Relaxed structures: Im-3m Na(110) on Fd-3m ScNi2(110)

8 cells of Na(110) on 3 of ScNi2(110), with [001] along [1-1-2]; the film is strained by +0.1% and +0.1% in the plane and +0.1% along its normal. The learned potential PET-MAD placed the film on the substrate, for up to three pairs of terminations. DFT then relaxed up to 6 Å on each side of the interface, with the rest of the substrate held and the rest of the film rigid, and the same atoms of each slab alone.

The interface (Na32Ni60Sc30), relaxed in r2SCAN+rVV10:
122
Lattice="4.835 6.8377 0 -9.67 6.8377 0 0 0 34.56" pbc="T T F"
Sc -2.415 3.288 6.619
Sc -4.831 5.26 6.619
Sc 0.004 5.26 6.619
Sc -7.25 10.126 6.619
Sc -2.415 10.126 6.619
Sc -4.831 12.097 6.619
Ni -8.464 7.693 6.819
Ni -6.046 7.69 6.822
Ni -3.629 7.693 6.819
Ni -1.211 7.69 6.822
Ni 1.206 7.693 6.819
Ni 3.624 7.69 6.822
Ni -0.001 2.69 7.62
Ni -7.254 5.856 7.621
Ni -2.419 5.856 7.621
Ni 2.416 5.856 7.621
Ni -4.837 9.528 7.62
Ni -0.001 9.528 7.62
Ni -6.044 4.276 8.927
Ni -3.627 4.272 8.928
Ni -1.209 4.276 8.927
Ni 1.208 4.272 8.928
Ni -6.044 11.114 8.927
Ni -3.627 11.11 8.928
Sc 0.005 0.018 9.02
Sc -4.83 6.856 9.02
Sc 0.005 6.856 9.02
Sc -7.248 8.53 9.019
Sc -2.413 8.53 9.019
Sc 2.423 8.53 9.019
Ni 0.001 2.577 10.131
Ni -7.252 5.971 10.129
Ni -2.417 5.971 10.129
Ni 2.418 5.971 10.129
Ni -4.834 9.415 10.131
Ni 0.001 9.415 10.131
Ni -1.209 0.855 11.34
Sc -2.417 3.419 11.34
Sc 2.418 3.419 11.34
Sc -4.835 5.128 11.34
Sc 0 5.128 11.34
Ni -8.461 7.692 11.34
Ni -6.044 7.692 11.34
Ni -3.626 7.692 11.34
Ni -1.209 7.692 11.34
Ni 1.209 7.692 11.34
Sc -2.418 10.257 11.34
Sc -4.835 11.966 11.34
Ni -0.006 2.58 12.534
Ni -7.247 5.967 12.532
Ni -2.415 5.966 12.534
Ni 2.424 5.963 12.536
Ni -4.839 9.419 12.538
Ni -0.004 9.419 12.533
Sc 0.006 6.849 13.729
Sc -2.423 8.538 13.738
Sc -2.412 1.71 13.757
Ni -6.042 4.273 13.756
Ni -3.626 4.273 13.751
Ni -1.21 4.277 13.757
Ni 1.21 4.271 13.756
Sc -4.837 6.842 13.753
Sc -7.257 8.559 13.753
Ni -6.043 11.108 13.77
Ni -3.626 11.114 13.756
Sc -4.831 13.658 13.763
Ni -0.008 2.54 14.925
Ni -7.247 6.003 14.926
Ni -2.428 5.994 14.931
Ni 2.42 5.997 14.93
Ni -4.825 9.392 14.937
Ni 0.004 9.391 14.929
Ni -8.46 7.691 16.131
Ni -6.037 7.713 16.15
Ni -1.208 7.686 16.116
Ni 1.201 7.694 16.147
Sc -0.007 5.216 16.199
Ni -3.618 7.69 16.179
Ni 3.622 7.676 16.181
Sc -2.407 10.176 16.21
Sc -2.416 3.331 16.272
Sc -4.837 5.21 16.251
Sc -7.253 10.135 16.306
Sc -4.84 12.078 16.325
Ni -0.035 2.73 17.209
Ni -7.208 5.846 17.213
Ni -2.436 5.784 17.229
Ni 2.358 5.753 17.215
Ni -4.765 9.632 17.229
Ni -0.001 9.563 17.226
Na -5.082 7.41 18.945
Na 2.263 7.991 18.942
Na -8.706 7.601 19.039
Na -1.476 7.794 19.002
Na -3.809 4.315 19.426
Na -0.166 4.541 19.368
Na -2.679 10.937 19.392
Na -6.234 11.04 19.429
Na -1.426 2.531 22.217
Na -6.152 5.981 22.233
Na 1.198 6.061 22.236
Na -3.937 9.277 22.233
Na -0.257 9.334 22.24
Na -2.471 6.023 22.255
Na -7.539 9.33 22.276
Na -4.902 12.823 22.291
Na -3.779 4.245 25.294
Na -0.153 4.245 25.294
Na -8.614 7.664 25.294
Na -4.988 7.664 25.294
Na -1.362 7.664 25.294
Na 2.265 7.664 25.294
Na -6.197 11.082 25.294
Na -2.57 11.082 25.294
Na -1.361 2.539 28.252
Na -6.196 5.958 28.252
Na -2.57 5.958 28.252
Na 1.056 5.958 28.252
Na -7.405 9.377 28.252
Na -3.779 9.377 28.252
Na -0.153 9.377 28.252
Na -4.988 12.796 28.252

The strained slab of Im-3m Na(110) alone (Na32), relaxed in r2SCAN+rVV10:
32
Lattice="4.835 6.8377 0 -9.67 6.8377 0 0 0 22.4" pbc="T T F"
Na -0.16 4.235 6.714
Na -3.791 4.252 6.691
Na -4.987 7.649 6.711
Na 2.278 7.638 6.676
Na -8.597 7.674 6.695
Na -1.359 7.657 6.695
Na -6.212 11.06 6.711
Na -2.582 11.086 6.678
Na -1.386 2.533 9.694
Na -6.186 5.943 9.696
Na 1.069 5.944 9.703
Na -2.559 5.96 9.7
Na -7.409 9.354 9.73
Na -3.791 9.382 9.723
Na -0.171 9.365 9.698
Na -4.981 12.808 9.696
Na -3.77 4.241 12.683
Na -0.143 4.241 12.683
Na -8.605 7.66 12.683
Na -4.978 7.66 12.683
Na -1.352 7.66 12.683
Na 2.274 7.66 12.683
Na -6.187 11.079 12.683
Na -2.561 11.079 12.683
Na -1.352 2.535 15.641
Na -6.187 5.954 15.641
Na -2.561 5.954 15.641
Na 1.066 5.954 15.641
Na -7.396 9.373 15.641
Na -3.769 9.373 15.641
Na -0.143 9.373 15.641
Na -4.978 12.792 15.641

The interface (Na32Ni60Sc30), relaxed in r2SCAN+rVV10:
122
Lattice="4.835 6.8377 0 -9.67 6.8377 0 0 0 35.84" pbc="T T F"
Ni -7.247 6.136 6.782
Ni -2.412 6.136 6.782
Ni 2.424 6.136 6.782
Sc -2.412 1.778 7.729
Sc -4.831 6.692 7.69
Sc 0.004 6.692 7.69
Sc -7.247 8.616 7.729
Sc -2.412 8.616 7.729
Sc -4.831 13.53 7.69
Ni -6.038 4.278 7.94
Ni -3.629 4.273 7.94
Ni -1.203 4.278 7.94
Ni 1.206 4.273 7.94
Ni -6.038 11.116 7.94
Ni -3.629 11.111 7.94
Ni 0.001 2.453 8.83
Ni -4.834 9.291 8.83
Ni 0.001 9.291 8.83
Ni -7.253 5.993 9.035
Ni -2.418 5.993 9.035
Ni 2.417 5.993 9.035
Ni -1.207 0.859 10.153
Sc -2.415 3.408 10.178
Sc -4.832 5.122 10.203
Sc 0.003 5.122 10.203
Ni -8.463 7.699 10.153
Ni -6.042 7.697 10.153
Ni -3.628 7.699 10.153
Ni -1.207 7.697 10.153
Ni 1.207 7.699 10.153
Sc -7.25 10.245 10.178
Sc -2.415 10.245 10.178
Sc -4.832 11.96 10.203
Ni 0.001 2.569 11.335
Ni -4.834 9.407 11.335
Ni 0.001 9.407 11.335
Ni -7.252 6.006 11.401
Ni -2.417 6.006 11.401
Ni 2.418 6.006 11.401
Sc 0 0 12.562
Sc -2.418 1.709 12.562
Ni -6.044 4.274 12.562
Ni -3.626 4.274 12.562
Ni -1.209 4.274 12.562
Ni 1.209 4.274 12.562
Sc -4.835 6.838 12.562
Sc 0 6.838 12.562
Sc -7.253 8.547 12.562
Sc -2.417 8.547 12.562
Ni -6.044 11.111 12.562
Ni -3.626 11.111 12.562
Ni 0.001 2.561 13.796
Ni -7.253 6.007 13.757
Ni -2.421 6.001 13.764
Ni 2.416 6.004 13.758
Ni -4.828 9.396 13.801
Ni -0.003 9.402 13.797
Sc -4.836 5.147 14.939
Sc -0.01 5.102 14.894
Sc -2.412 10.249 14.946
Sc -7.242 10.254 14.931
Sc -4.829 11.97 14.924
Ni -1.212 0.865 14.975
Sc -2.429 3.413 14.965
Ni -8.466 7.696 14.986
Ni -6.043 7.696 14.987
Ni -3.631 7.685 15.003
Ni -1.215 7.692 14.985
Ni 1.203 7.693 14.975
Ni -7.255 5.988 16.12
Ni -2.424 5.965 16.141
Ni 2.423 6.006 16.124
Ni -0.011 2.487 16.29
Ni -4.833 9.326 16.294
Ni 0.01 9.342 16.283
Ni -6.033 4.298 17.218
Ni 1.217 4.288 17.175
Ni -6.04 11.144 17.208
Ni -3.624 11.128 17.244
Ni -3.633 4.295 17.302
Ni -1.199 4.277 17.285
Sc 0.004 6.69 17.346
Sc -2.44 1.782 17.4
Sc -7.236 8.623 17.366
Sc -2.413 8.633 17.396
Sc -4.835 13.559 17.438
Sc -4.831 6.671 17.515
Ni -7.295 6.164 18.384
Ni -2.331 6.245 18.412
Ni 2.403 6.162 18.407
Na -4.995 11 19.846
Na 0.668 4.111 19.865
Na -2.735 4.098 20.145
Na -1.277 11.016 20.052
Na 0.005 7.648 20.354
Na -1.122 0.797 20.535
Na -3.642 7.646 20.581
Na -7.229 7.669 20.703
Na 2.252 5.707 23.087
Na -1.346 5.804 23.228
Na -4.956 5.766 23.346
Na -3.778 12.591 23.291
Na 0.129 2.498 23.404
Na -5.868 9.341 23.426
Na -2.245 9.334 23.363
Na 1.349 9.255 23.374
Na -2.412 4.147 26.369
Na 1.214 4.147 26.369
Na -7.247 7.566 26.369
Na -3.621 7.566 26.369
Na 0.005 7.566 26.369
Na 3.631 7.566 26.369
Na -4.83 10.985 26.369
Na -1.204 10.985 26.369
Na 0.005 2.442 29.327
Na -4.83 5.861 29.327
Na -1.203 5.861 29.327
Na 2.423 5.861 29.327
Na -6.038 9.28 29.327
Na -2.412 9.279 29.327
Na 1.214 9.28 29.327
Na -3.621 12.698 29.327

The interface (Na32Ni60Sc30), relaxed in r2SCAN+rVV10:
122
Lattice="4.835 6.8377 0 -9.67 6.8377 0 0 0 35.84" pbc="T T F"
Ni 0.003 2.414 6.942
Ni -7.249 6.137 6.944
Ni -2.414 6.137 6.944
Ni 2.421 6.137 6.944
Ni -4.832 9.252 6.942
Ni 0.003 9.252 6.942
Sc -4.833 6.745 7.847
Sc 0.002 6.745 7.847
Sc -4.833 13.583 7.847
Sc -2.415 1.799 7.852
Sc -7.25 8.637 7.852
Sc -2.415 8.637 7.852
Ni -6.044 4.275 8.063
Ni -3.627 4.273 8.064
Ni -1.209 4.275 8.063
Ni 1.208 4.273 8.064
Ni -6.044 11.112 8.063
Ni -3.627 11.111 8.064
Ni 0 2.55 9.219
Ni -7.253 5.996 9.221
Ni -2.418 5.996 9.221
Ni 2.417 5.996 9.221
Ni -4.835 9.388 9.219
Ni 0 9.388 9.219
Sc -2.417 3.414 10.376
Sc -4.835 5.133 10.375
Sc 0 5.133 10.375
Ni -8.46 7.694 10.389
Ni -6.043 7.691 10.39
Ni -3.625 7.694 10.389
Ni -1.209 7.691 10.39
Ni 1.21 7.694 10.389
Ni 3.627 7.691 10.39
Sc -7.252 10.252 10.376
Sc -2.417 10.252 10.376
Sc -4.835 11.971 10.375
Ni 0 2.559 11.604
Ni -7.252 5.989 11.605
Ni -2.417 5.989 11.605
Ni 2.418 5.989 11.605
Ni -4.835 9.396 11.604
Ni 0 9.396 11.604
Sc 0.006 0.008 12.779
Ni -6.042 4.275 12.785
Ni -3.626 4.273 12.781
Ni -1.21 4.272 12.785
Ni 1.21 4.267 12.784
Sc -4.836 6.859 12.774
Sc 0.002 6.852 12.772
Sc -7.258 8.539 12.779
Sc -2.418 8.532 12.772
Sc 2.419 8.526 12.774
Ni -6.043 11.111 12.785
Ni -3.627 11.118 12.784
Ni -0.002 2.547 14.019
Ni -7.249 5.999 14.02
Ni -2.422 5.99 14.015
Ni 2.419 5.976 14.017
Ni -4.835 9.408 14.016
Ni 0.006 9.394 14.015
Sc -2.422 3.431 15.098
Sc -4.829 5.116 15.098
Sc 0.004 5.091 15.084
Sc -7.242 10.268 15.122
Sc -2.42 10.292 15.084
Sc -4.842 11.954 15.122
Ni -8.46 7.692 15.213
Ni -6.042 7.712 15.194
Ni -3.623 7.712 15.191
Ni -1.208 7.692 15.18
Ni 1.208 7.673 15.192
Ni 3.627 7.672 15.195
Ni -0.021 2.457 16.515
Ni 2.41 6.042 16.518
Ni -7.229 6.09 16.515
Ni -2.431 6.083 16.506
Ni -4.825 9.343 16.518
Ni 0.016 9.301 16.505
Ni -6.025 4.274 17.34
Ni -1.225 4.272 17.341
Sc -2.437 1.766 17.445
Ni 1.192 4.242 17.387
Ni -3.625 4.273 17.382
Sc -0.036 6.701 17.447
Sc -4.813 6.782 17.444
Sc -2.377 8.682 17.447
Ni -3.607 11.142 17.387
Sc -7.262 8.673 17.508
Ni -6.042 11.111 17.456
Sc -4.823 13.549 17.508
Na -0.454 2.943 19.73
Na -6.782 5.599 19.729
Na 2.005 5.609 19.758
Na -2.483 5.773 19.751
Na 0.07 9.606 19.753
Na -4.416 9.776 19.752
Na -7.252 9.045 20.838
Na -4.813 13.16 20.834
Na -1.157 7.655 22.789
Na -4.76 7.551 22.889
Na 2.435 7.802 22.924
Na -3.59 4.253 23.117
Na 0.061 4.297 23.118
Na -2.403 11.013 23.098
Na -6.006 11.09 23.398
Na -8.403 7.649 23.615
Na -1.167 2.537 26.206
Na -6.002 5.956 26.206
Na -2.376 5.956 26.206
Na 1.25 5.956 26.206
Na -7.211 9.375 26.206
Na -3.585 9.375 26.206
Na 0.041 9.375 26.206
Na -4.794 12.794 26.206
Na -3.585 4.25 29.165
Na 0.042 4.25 29.165
Na -8.42 7.669 29.165
Na -4.793 7.669 29.165
Na -1.167 7.669 29.165
Na 2.459 7.669 29.165
Na -6.002 11.088 29.165
Na -2.376 11.088 29.165
